Computed properties of ScCuSSe (P3m1)

This crystal was built from LuCuSSe (P3m1; itself a constructed crystal) by replacing Lu by Sc.

Method
r2SCAN: meta-GGA DFT (VASP), gave the structure
HSE06: hybrid DFT (VASP), at the r2SCAN geometry

Computing times, on virtual CPUs of a shared Intel Xeon server
Method | k-points | One run
r2SCAN (VASP) | 8×8×5 | 2.2 min on 1 CPU
rSCAN (VASP) | 8×8×5 | 2.7 min on 1 CPU
MS1 (VASP) | 8×8×5 | 2.5 min on 1 CPU
HSE03 (VASP) | 5×5×3 | 2.1 min on 6 CPUs
HSE06 (VASP) | 4×4×3 | 4.4 min on 2 CPUs
One run is the wall time to compute the 4-atom cell from scratch, at fixed geometry with those k-points, plus any analysis of its bands, orbitals and charges, which differs between methods. Semilocal runs correct the energies, forces and stresses of HSE06 (VASP) for a coarse k-mesh, and a single run's time leaves them out.

The formation energy's elemental references include the S8 molecule. For the thermal conductivity, force constants were fitted to randomly displaced supercells, with k-meshes of their own, for the phonons' Boltzmann equation with three-phonon, four-phonon and isotope scattering. The crystal is perfect, ordered and at its 0 K volume, and conduction and scattering by electrons are left out. With r2SCAN or PBEsol, half of about 90 measured crystals came within a fifth and nine in ten within a factor of 2, not counting the softest and most anharmonic, for which no value is given. Heat that tunnels between modes is added, by Wigner's formula. Where no program gave Born charges under r2SCAN, PBEsol's were used, which in eleven tests changed a value by up to 4%. A random alloy can conduct several times less than an ordered one, and tens of times less if its masses differ widely. A learned potential lacks long-range dipole forces, and is typically 10 to 25% from DFT. The HSE06 k-mesh is coarse, which can put its gap about 0.05 eV off.

Structure
Trigonal, P3m1 (No. 156), with a = 3.856 Å, c = 6.138 Å
S 1b (1/3, 2/3, 0.791)
Cu 1b (1/3, 2/3, 0.426)
Se 1c (2/3, 1/3, 0.269)
Sc 1a (0, 0, 0.998)

Properties
Property | r2SCAN | HSE06
Band gap (eV) | 0.96 | 1.72
Formation energy (eV/atom) | −1.390 | n/a
Volume per atom (Å³) | 19.76 | n/a
Mean lattice thermal conductivity at 300 K (W/(m K)) | 2.83 | n/a

In r2SCAN the gap is indirect; the valence edge is mainly Cu d and Se p; the conduction edge is mainly Sc d.

Stability
At 0 K, r2SCAN finds no imaginary vibration at the zone centre.